Relaxed point defects in ScSb3Te6 (R-3m)

Each is one defect in a periodic cell, named by the atoms that it adds and removes. Nearby atoms may have rearranged, and its site needn't be the most stable one. Unless it was free, the lattice is the bulk crystal's, which may come from another functional.

Ge in place of one Sb atom (GeSb35Sc12Te72, charge -1), relaxed in r2SCAN+rVV10:
120
Lattice="-4.2428 -12.2478 10.3865 -12.7283 2.4496 10.3865 -12.7283 -2.4496 -10.3865" pbc="T T T"
Te -14.97 -3.735 -6.809
Te -12.799 -2.404 -3.701
Te -14.972 -6.038 -3.587
Te -10.499 -6.043 -3.58
Te -8.506 -2.582 -3.58
Te -16.892 -2.541 -3.532
Sb -14.839 -8.559 -2.051
Sb -19.028 -1.238 -2.059
Sb -10.656 -1.224 -2.062
Sb -12.751 -4.865 -2.035
Ge -14.848 -1.229 -2.028
Sb -6.388 -1.227 -2.037
Sc -16.969 -4.864 -1.776
Sc -8.503 -4.901 -1.773
Te -14.848 -11.022 -0.009
Te -16.969 -7.343 -0.01
Te -12.727 -7.346 0.001
Te -8.486 -7.345 0.002
Te -19.092 -3.675 0
Te -10.607 -3.671 0.002
Te -6.365 -3.674 -0.003
Te -14.854 -3.639 -0.007
Te -16.942 -0.016 0.009
Te -12.76 -0.012 0
Te -8.485 0.002 0.006
Sc -16.959 -9.786 1.768
Sc -21.206 -2.439 1.764
Sc -12.73 -2.441 1.756
Sc -4.235 -2.435 1.758
Sb -19.08 -13.465 2.025
Sb -14.833 -13.469 2.048
Sb -21.208 -9.791 2.031
Sb -12.728 -9.79 2.025
Sb -23.324 -6.13 2.025
Sb -19.089 -6.132 2.048
Sb -14.839 -6.101 1.998
Sb -6.359 -6.127 2.028
Sb -25.454 -2.428 2.027
Sb -16.966 -2.439 2.027
Sb -8.482 -2.433 2.03
Sb -10.618 -6.124 2.051
Te -16.976 -12.11 3.573
Te -23.454 -8.642 3.579
Te -18.974 -8.646 3.583
Te -14.974 -8.629 3.566
Te -10.493 -8.642 3.585
Te -21.214 -4.768 3.572
Te -12.737 -4.763 3.578
Te -4.245 -4.758 3.574
Te -23.215 -1.296 3.578
Te -19.214 -1.291 3.574
Te -14.733 -1.295 3.587
Te -10.731 -1.293 3.576
Te -6.24 -1.292 3.582
Te -12.729 -12.255 3.744
Te -25.456 -4.897 3.749
Te -21.212 -12.247 3.752
Te -16.978 -4.907 3.752
Te -8.489 -4.899 3.759
Te -21.208 -7.356 6.629
Te -12.732 -7.351 6.627
Te -4.234 -7.34 6.625
Te -16.974 0.002 6.628
Te -8.461 0.003 6.628
Te -23.433 -10.96 6.806
Te -14.986 -10.955 6.801
Te -10.491 -10.957 6.8
Te -6.483 -10.953 6.799
Te -25.447 -7.48 6.803
Te -16.978 -7.495 6.805
Te -8.485 -7.479 6.803
Te -19.218 -3.606 6.801
Te -14.731 -3.609 6.801
Te -10.728 -3.603 6.801
Te -6.239 -3.599 6.802
Te -12.723 -0.132 6.804
Te -18.972 -11.041 6.857
Sb -21.175 -9.852 8.348
Sb -19.096 -6.129 8.325
Sb -14.868 -6.13 8.349
Sb -10.606 -6.121 8.336
Sb -6.368 -6.109 8.348
Sb -8.483 -2.454 8.347
Sb -14.844 1.231 8.339
Sb -10.597 1.226 8.347
Sb -12.743 -9.817 8.352
Sb -4.24 -9.808 8.352
Sb -23.338 -6.115 8.35
Sb -16.979 -2.461 8.351
Sc -25.449 -9.805 8.619
Sc -17.011 -9.832 8.616
Sc -8.492 -9.804 8.615
Sc -12.736 -2.452 8.616
Te -25.455 -12.246 10.384
Te -8.489 -12.249 10.376
Te -23.335 -8.57 10.386
Te -19.092 -8.571 10.396
Te -14.856 -8.577 10.384
Te -10.609 -8.576 10.378
Te -6.361 -8.57 10.377
Te -16.971 -4.898 10.388
Te -12.732 -4.901 10.383
Te -8.486 -4.901 10.378
Te -14.853 -1.225 10.38
Te -10.606 -1.223 10.381
Sc -12.721 -7.352 12.15
Sc -21.216 -7.346 12.154
Sb -23.297 -11.042 12.374
Sb -19.102 -11.031 12.432
Sb -14.871 -11.043 12.383
Sb -10.626 -11.024 12.433
Sb -16.966 -7.345 12.417
Sb -14.854 -3.678 12.432
Te -21.224 -9.665 13.964
Te -12.739 -9.667 13.955
Te -19.215 -6.192 13.965
Te -14.725 -6.193 13.968
Te -16.972 -9.8 14.142
Te -14.718 -8.503 17.189
Te -16.97 -9.797 20.758

Ge in place of one Sb atom (GeSb35Sc12Te72, charge +1), relaxed in r2SCAN+rVV10:
120
Lattice="-4.2428 -12.2478 10.3865 -12.7283 2.4496 10.3865 -12.7283 -2.4496 -10.3865" pbc="T T T"
Te -14.965 -3.745 -6.805
Te -12.846 -2.38 -3.66
Te -14.961 -6.042 -3.588
Te -10.5 -6.028 -3.56
Te -8.519 -2.563 -3.573
Te -16.869 -2.521 -3.527
Sb -14.834 -8.57 -2.066
Sb -19.035 -1.225 -2.058
Ge -14.869 -1.162 -2.071
Sb -12.757 -4.877 -2.01
Sb -10.641 -1.192 -2.036
Sb -6.382 -1.213 -2.037
Sc -16.946 -4.865 -1.753
Sc -8.49 -4.889 -1.757
Te -14.835 -11.023 -0.011
Te -21.205 -7.348 -0.006
Te -16.959 -7.347 -0.008
Te -12.719 -7.34 -0.014
Te -8.483 -7.344 0.003
Te -23.324 -3.671 -0.006
Te -19.086 -3.673 0.004
Te -10.605 -3.672 0.013
Te -6.363 -3.668 0.003
Te -14.856 -3.645 0.01
Te -16.914 -0.025 -0.009
Te -12.762 -0.007 -0.004
Te -8.495 -0.003 0.001
Te -4.248 -0.003 -0.008
Sc -16.963 -9.809 1.751
Sc -21.208 -2.449 1.763
Sc -12.739 -2.444 1.763
Sc -4.236 -2.449 1.763
Sb -19.076 -13.492 2.018
Sb -14.834 -13.494 2.035
Sb -21.215 -9.786 2.025
Sb -12.72 -9.799 2.038
Sb -23.31 -6.129 2.031
Sb -19.085 -6.13 2.047
Sb -14.833 -6.106 2.011
Sb -6.354 -6.129 2.036
Sb -25.456 -2.441 2.037
Sb -16.959 -2.441 2.04
Sb -10.617 -6.127 2.062
Sb -8.488 -2.443 2.057
Te -16.965 -12.145 3.573
Te -18.967 -8.664 3.574
Te -14.975 -8.659 3.558
Te -23.453 -8.644 3.574
Te -10.491 -8.65 3.593
Te -21.203 -4.766 3.583
Te -12.735 -4.768 3.591
Te -4.234 -4.766 3.586
Te -23.217 -1.294 3.589
Te -19.216 -1.287 3.571
Te -14.733 -1.296 3.603
Te -10.734 -1.295 3.581
Te -6.223 -1.289 3.598
Te -21.205 -12.25 3.744
Te -12.696 -12.261 3.733
Te -25.437 -4.896 3.758
Te -16.957 -4.908 3.756
Te -8.48 -4.901 3.77
Te -21.198 -7.353 6.628
Te -12.734 -7.346 6.626
Te -4.241 -7.342 6.615
Te -16.975 0.004 6.627
Te -8.456 0.003 6.617
Te -23.425 -10.951 6.797
Te -18.953 -11.032 6.846
Te -14.966 -10.953 6.793
Te -10.481 -10.943 6.808
Te -6.478 -10.944 6.793
Te -25.434 -7.475 6.786
Te -16.968 -7.489 6.807
Te -8.477 -7.47 6.8
Te -19.22 -3.593 6.807
Te -14.718 -3.602 6.816
Te -10.715 -3.594 6.797
Te -6.213 -3.578 6.807
Te -12.711 -0.126 6.799
Sb -21.171 -9.829 8.337
Sb -12.728 -9.799 8.348
Sb -4.226 -9.806 8.335
Sb -23.334 -6.113 8.349
Sb -19.079 -6.121 8.339
Sb -10.597 -6.108 8.331
Sb -6.361 -6.102 8.346
Sb -8.464 -2.446 8.34
Sb -14.836 1.233 8.328
Sb -10.587 1.233 8.339
Sb -14.86 -6.119 8.358
Sb -16.966 -2.455 8.35
Sc -25.433 -9.793 8.616
Sc -16.98 -9.813 8.632
Sc -8.483 -9.793 8.618
Sc -12.719 -2.446 8.62
Te -29.686 -12.248 10.378
Te -25.438 -12.244 10.383
Te -23.314 -8.566 10.38
Te -19.079 -8.567 10.402
Te -14.852 -8.573 10.391
Te -10.611 -8.575 10.387
Te -6.358 -8.572 10.372
Te -16.965 -4.894 10.396
Te -12.722 -4.9 10.389
Te -14.845 -1.223 10.384
Sc -12.728 -7.353 12.159
Sc -21.208 -7.346 12.154
Sb -23.273 -11.052 12.384
Sb -14.866 -11.047 12.401
Sb -10.628 -11.027 12.443
Sb -16.965 -7.337 12.436
Sb -14.845 -3.682 12.44
Sb -19.091 -11.03 12.452
Te -21.222 -9.666 13.978
Te -12.737 -9.675 13.976
Te -19.219 -6.192 13.971
Te -14.72 -6.189 13.987
Te -16.958 -9.797 14.154
Te -14.698 -8.494 17.191

Ge in place of one Sb atom (GeSb35Sc12Te72, atomic moments summing to 0.6 μB), relaxed in r2SCAN+rVV10:
120
Lattice="-4.2428 -12.2478 10.3865 -12.7283 2.4496 10.3865 -12.7283 -2.4496 -10.3865" pbc="T T T"
Te -14.969 -3.739 -6.813
Te -12.834 -2.387 -3.669
Te -14.964 -6.037 -3.589
Te -10.498 -6.032 -3.56
Te -8.512 -2.57 -3.576
Te -16.873 -2.526 -3.526
Sb -14.836 -8.562 -2.061
Sb -19.037 -1.23 -2.061
Sb -12.757 -4.875 -2.018
Ge -14.866 -1.192 -2.043
Sb -10.642 -1.202 -2.042
Sb -6.383 -1.219 -2.038
Sc -16.952 -4.862 -1.76
Sc -8.491 -4.892 -1.761
Te -14.839 -11.02 -0.015
Te -16.963 -7.344 -0.008
Te -12.723 -7.34 -0.008
Te -8.484 -7.346 0.002
Te -19.092 -3.672 0.004
Te -10.605 -3.672 0.007
Te -6.362 -3.67 0.002
Te -14.856 -3.634 0.001
Te -16.918 -0.026 -0.009
Te -12.765 -0.013 -0.005
Te -8.492 -0.003 0.001
Te -4.247 -0.002 -0.01
Sc -16.965 -9.804 1.753
Sc -21.214 -2.446 1.764
Sc -12.737 -2.444 1.761
Sc -4.235 -2.445 1.762
Sb -19.079 -13.48 2.019
Sb -14.837 -13.484 2.03
Sb -21.214 -9.787 2.022
Sb -12.722 -9.791 2.026
Sb -23.319 -6.127 2.027
Sb -19.088 -6.129 2.044
Sb -14.836 -6.103 2.009
Sb -6.354 -6.129 2.033
Sb -25.456 -2.435 2.03
Sb -16.963 -2.438 2.037
Sb -8.485 -2.438 2.047
Sb -10.616 -6.126 2.056
Te -16.969 -12.134 3.57
Te -18.973 -8.66 3.572
Te -14.977 -8.65 3.553
Te -23.456 -8.643 3.568
Te -10.493 -8.649 3.586
Te -21.212 -4.767 3.578
Te -12.736 -4.767 3.587
Te -4.238 -4.763 3.581
Te -23.224 -1.29 3.584
Te -19.222 -1.289 3.568
Te -14.734 -1.297 3.597
Te -10.735 -1.296 3.574
Te -6.229 -1.291 3.592
Te -12.707 -12.255 3.732
Te -21.208 -12.247 3.748
Te -25.446 -4.892 3.756
Te -16.966 -4.905 3.757
Te -8.48 -4.898 3.766
Te -21.205 -7.357 6.626
Te -12.735 -7.351 6.625
Te -4.239 -7.341 6.615
Te -16.976 0.001 6.626
Te -8.462 -0.001 6.616
Te -23.429 -10.954 6.796
Te -14.969 -10.953 6.792
Te -10.484 -10.95 6.81
Te -6.479 -10.947 6.795
Te -25.439 -7.475 6.789
Te -16.971 -7.494 6.804
Te -8.478 -7.473 6.8
Te -19.22 -3.598 6.805
Te -14.723 -3.605 6.814
Te -10.719 -3.597 6.798
Te -6.219 -3.582 6.809
Te -12.714 -0.128 6.799
Te -18.96 -11.045 6.859
Sb -21.175 -9.841 8.34
Sb -12.735 -9.809 8.347
Sb -4.231 -9.806 8.339
Sb -23.336 -6.117 8.348
Sb -19.087 -6.128 8.334
Sb -10.601 -6.114 8.334
Sb -6.361 -6.102 8.345
Sb -8.472 -2.449 8.342
Sb -14.84 1.231 8.331
Sb -10.59 1.231 8.34
Sb -14.866 -6.126 8.352
Sb -16.972 -2.461 8.351
Sc -25.438 -9.796 8.612
Sc -16.987 -9.821 8.624
Sc -8.486 -9.796 8.614
Sc -12.725 -2.448 8.616
Te -25.445 -12.244 10.383
Te -23.321 -8.569 10.38
Te -19.085 -8.571 10.397
Te -14.852 -8.575 10.387
Te -10.611 -8.578 10.382
Te -6.36 -8.571 10.37
Te -16.968 -4.897 10.391
Te -12.728 -4.902 10.384
Te -8.481 -4.898 10.379
Te -14.848 -1.224 10.381
Te -10.601 -1.222 10.378
Sc -12.727 -7.356 12.154
Sc -21.211 -7.35 12.151
Sb -23.283 -11.047 12.383
Sb -19.094 -11.031 12.441
Sb -14.865 -11.044 12.396
Sb -10.623 -11.026 12.438
Sb -16.964 -7.34 12.425
Sb -14.848 -3.681 12.434
Te -21.223 -9.665 13.972
Te -12.737 -9.672 13.968
Te -19.219 -6.195 13.961
Te -14.722 -6.192 13.976
Te -16.961 -9.796 14.149
Te -14.705 -8.498 17.192
Te -16.963 -9.796 20.762

Ge in place of one Sb atom (GeSb17Sc6Te36, charge +1), relaxed in HSE06:
60
Lattice="-4.2428 -2.4496 -10.3865 8.4855 4.8991 -10.3865 12.7283 -7.3487 0" pbc="T T T"
Sc 8.493 0.019 -19.021
Sb 14.854 -3.67 -18.799
Te 14.746 -6.165 -17.187
Te 8.447 -2.321 -17.241
Te 6.467 1.179 -17.225
Te 12.681 -2.455 -17.131
Te 16.965 -4.876 -14.068
Te 8.367 -4.816 -13.974
Te 12.678 -4.998 -13.909
Te 6.485 -1.236 -13.873
Te 10.509 -1.153 -13.892
Te 2.035 -1.15 -13.938
Te 14.96 -1.149 -13.944
Te 8.492 2.311 -13.903
Sb 8.472 -7.354 -12.396
Sb 2.211 -3.633 -12.411
Ge 6.37 -3.604 -12.432
Sb 10.583 -3.638 -12.379
Sb 14.827 -3.649 -12.408
Sb 4.259 0.01 -12.424
Sb 12.747 0.009 -12.387
Sb 6.383 3.685 -12.388
Sc 12.725 -7.344 -12.132
Sc 8.483 0.013 -12.091
Te 8.495 -9.781 -10.393
Te 2.125 -6.121 -10.386
Te 6.346 -6.103 -10.389
Te 10.619 -6.118 -10.382
Te 14.851 -6.111 -10.377
Te 4.326 -2.451 -10.379
Te 8.42 -2.455 -10.384
Te 12.677 -2.453 -10.399
Te 0.039 -2.449 -10.401
Te 16.942 -2.441 -10.385
Te 6.353 1.246 -10.363
Te 10.61 1.251 -10.38
Sc 8.473 -4.906 -8.662
Sc 16.976 -4.875 -8.61
Sb 4.232 -4.873 -8.394
Sb 2.171 -1.255 -8.381
Sb -2.121 -1.233 -8.383
Sb 10.573 -1.249 -8.375
Sb 14.789 -1.236 -8.369
Sb 12.747 -4.911 -8.332
Sb 6.343 -1.207 -8.338
Sb 8.469 2.479 -8.323
Te 8.484 -7.229 -6.885
Te 6.449 -3.733 -6.864
Te 2.02 -3.721 -6.819
Te 10.488 -3.737 -6.824
Te 14.935 -3.706 -6.812
Te 4.229 0.143 -6.822
Te 0.026 -0.021 -6.703
Te 8.487 0.02 -6.669
Te 4.315 -2.44 -3.671
Te 14.941 -6.038 -3.565
Te 10.528 -6.066 -3.534
Te 8.649 -2.491 -3.474
Sb 2.145 -1.204 -2.036
Sc 8.493 -4.887 -1.754

Ge in place of one Sb atom (GeSb17Sc6Te36, atomic moments summing to 0.6 μB), relaxed in HSE06:
60
Lattice="-4.2428 -2.4496 -10.3865 8.4855 4.8991 -10.3865 12.7283 -7.3487 0" pbc="T T T"
Sc 8.488 0.001 -19.036
Sb 14.855 -3.667 -18.799
Te 8.464 -2.334 -17.267
Te 14.74 -6.177 -17.219
Te 6.467 1.155 -17.242
Te 12.698 -2.463 -17.125
Te 4.246 2.451 -14.086
Te 8.394 -4.846 -14.003
Te 14.955 -1.166 -13.96
Te 12.697 -5.026 -13.925
Te 6.473 -1.257 -13.894
Te 2.022 -1.17 -13.938
Te 10.495 -1.173 -13.92
Te 8.486 2.306 -13.92
Sb 8.465 -7.345 -12.42
Sb 2.195 -3.666 -12.421
Ge 6.361 -3.656 -12.411
Sb 10.586 -3.668 -12.399
Sb 14.836 -3.671 -12.43
Sb 19.108 -3.664 -12.405
Sb 4.266 -0.029 -12.437
Sb 12.727 -0.016 -12.41
Sc -0.009 -0.013 -12.146
Sc 8.463 -0.021 -12.133
Te 6.349 -6.101 -10.405
Te 10.61 -6.134 -10.394
Te 0.012 -2.459 -10.401
Te 4.289 -2.463 -10.392
Te 8.437 -2.47 -10.401
Te 12.703 -2.461 -10.403
Te 16.955 -2.452 -10.404
Te 2.118 1.221 -10.395
Te 6.355 1.229 -10.393
Te 10.602 1.224 -10.4
Te 14.847 1.215 -10.4
Sc 8.476 -4.905 -8.663
Sc 16.972 -4.889 -8.641
Sb 4.237 -4.889 -8.39
Sb 12.734 -4.916 -8.357
Sb 2.16 -1.256 -8.409
Sb 10.582 -1.257 -8.4
Sb -2.124 -1.248 -8.39
Sb 6.34 -1.231 -8.387
Sb 14.803 -1.25 -8.398
Sb 8.471 2.465 -8.363
Te 8.481 -7.23 -6.887
Te 6.456 -3.736 -6.872
Te 14.945 -3.729 -6.851
Te 4.235 0.128 -6.866
Te 2.014 -3.735 -6.839
Te 10.486 -3.741 -6.838
Te 0.003 -0.023 -6.716
Te 8.477 0 -6.708
Te 4.281 -2.452 -3.689
Te 10.506 -6.063 -3.551
Te 14.94 -6.055 -3.576
Te 8.592 -2.525 -3.49
Sb 2.123 -1.218 -2.041
Sc 8.484 -4.888 -1.768
Te 0.001 0.001 -0.018

Ge in place of one Sb atom (GeSb17Sc6Te36, charge -1), relaxed in HSE06:
60
Lattice="-4.2428 -2.4496 -10.3865 8.4855 4.8991 -10.3865 12.7283 -7.3487 0" pbc="T T T"
Sc 8.49 0.005 -19.029
Sb 14.863 -3.649 -18.789
Te 8.485 -2.322 -17.266
Te 14.744 -6.174 -17.222
Te 6.475 1.16 -17.243
Te 12.72 -2.457 -17.1
Te 4.259 2.449 -14.069
Te 8.436 -4.859 -14.021
Te 14.957 -1.166 -13.953
Te 12.715 -5.028 -13.912
Te 2.025 -1.173 -13.917
Te 6.474 -1.232 -13.911
Te 10.488 -1.169 -13.926
Te 8.487 2.321 -13.911
Sb 8.469 -7.319 -12.423
Sb 2.198 -3.68 -12.401
Ge 6.364 -3.672 -12.391
Sb 10.58 -3.67 -12.399
Sb 14.841 -3.672 -12.419
Sb 19.112 -3.652 -12.392
Sb 4.283 -0.048 -12.427
Sb 12.722 -0.014 -12.415
Sc -0.004 -0.009 -12.142
Sc 8.452 -0.03 -12.147
Te 6.36 -6.094 -10.392
Te 10.61 -6.128 -10.39
Te 4.27 -2.463 -10.381
Te 8.46 -2.46 -10.389
Te 12.728 -2.451 -10.387
Te -0.002 -2.449 -10.388
Te 16.971 -2.448 -10.397
Te 2.12 1.225 -10.389
Te 6.363 1.227 -10.39
Te 10.603 1.223 -10.397
Sc 8.486 -4.888 -8.647
Sc 16.977 -4.886 -8.641
Sb 4.251 -4.89 -8.366
Sb 12.734 -4.903 -8.365
Sb -2.124 -1.244 -8.391
Sb 2.164 -1.249 -8.415
Sb 6.351 -1.242 -8.391
Sb 10.592 -1.246 -8.398
Sb 14.817 -1.238 -8.397
Sb 8.48 2.465 -8.365
Te 8.484 -7.215 -6.877
Te 6.473 -3.733 -6.852
Te 14.959 -3.732 -6.859
Te 4.243 0.128 -6.874
Te 2.013 -3.729 -6.834
Te 10.494 -3.73 -6.834
Te -0.007 -0.01 -6.716
Te 8.477 -0.004 -6.708
Te 4.264 -2.448 -3.684
Te 14.952 -6.056 -3.569
Te 10.495 -6.049 -3.538
Te 8.548 -2.549 -3.483
Sb 2.117 -1.216 -2.032
Sc 8.484 -4.874 -1.758
Te 6.362 -3.675 -0.002
Te 0.002 -0.003 -0.004
